Relaxed surfaces of Mo3Sn (Pm-3n)

Miller indices refer to the conventional cell with roughly a = 5.1 Å. A slab's termination, or an adsorbate's site, needn't be the most stable one. Unless it was free, the lattice is the bulk crystal's, which may come from another functional.

A (100) slab with N added as an adsorbate (Mo24NSn8), relaxed in RPBE with the first 17 atoms held:
33
Lattice="7.2735 0 0 0 7.2735 0 0 0 24.8663" pbc="T T F"
Mo 1.818 1.818 6.415
Sn 7.108 3.802 6.907
Sn 3.802 7.108 6.907
Mo 6.446 1.01 7.519
Mo 4.465 2.627 7.519
Mo 2.627 4.465 7.519
Mo 1.01 6.446 7.519
Mo 5.455 5.455 8.509
Mo 1.818 1.818 8.666
Mo 4.512 0.903 9.788
Mo 6.398 2.734 9.788
Mo 0.903 4.512 9.788
Mo 2.734 6.398 9.788
Sn 3.638 3.638 10.012
Sn 7.272 7.272 10.012
Mo 5.455 5.455 11.053
Mo 1.818 1.818 11.313
Sn 3.644 7.267 12.339
Sn 7.269 3.642 12.392
Mo 6.357 0.894 12.535
Mo 2.744 4.554 12.533
Mo 4.522 2.767 12.587
Mo 0.87 6.389 12.588
Mo 5.446 5.463 13.728
Mo 1.812 1.824 13.837
Mo 4.58 0.848 14.835
Mo 2.788 6.329 14.835
Mo 6.2 2.783 14.896
Mo 0.851 4.709 14.896
Sn 0.102 0.195 15.422
Sn 3.441 3.535 15.419
Mo 5.52 5.388 16.076
N 6.877 4.034 16.322

A (100) slab with O added as an adsorbate (Mo24OSn8), relaxed in RPBE with the first 17 atoms held:
33
Lattice="7.2735 0 0 0 7.2735 0 0 0 24.8663" pbc="T T F"
Mo 1.818 1.818 6.415
Sn 7.108 3.802 6.907
Sn 3.802 7.108 6.907
Mo 6.446 1.01 7.519
Mo 4.465 2.627 7.519
Mo 2.627 4.465 7.519
Mo 1.01 6.446 7.519
Mo 5.455 5.455 8.509
Mo 1.818 1.818 8.666
Mo 4.512 0.903 9.788
Mo 6.398 2.734 9.788
Mo 0.903 4.512 9.788
Mo 2.734 6.398 9.788
Sn 3.638 3.638 10.012
Sn 7.272 7.272 10.012
Mo 5.455 5.455 11.053
Mo 1.818 1.818 11.313
Sn 3.637 0.006 12.392
Sn 7.272 3.644 12.351
Mo 4.557 2.739 12.539
Mo 0.904 6.358 12.538
Mo 6.379 0.873 12.579
Mo 2.769 4.538 12.577
Mo 5.465 5.453 13.727
Mo 1.809 1.836 13.844
Mo 6.297 2.79 14.843
Mo 0.853 4.621 14.843
Mo 4.724 0.875 14.878
Mo 2.767 6.194 14.879
Sn 0.202 0.129 15.423
Sn 3.517 3.443 15.421
Mo 5.387 5.53 15.994
O 3.967 6.95 16.378
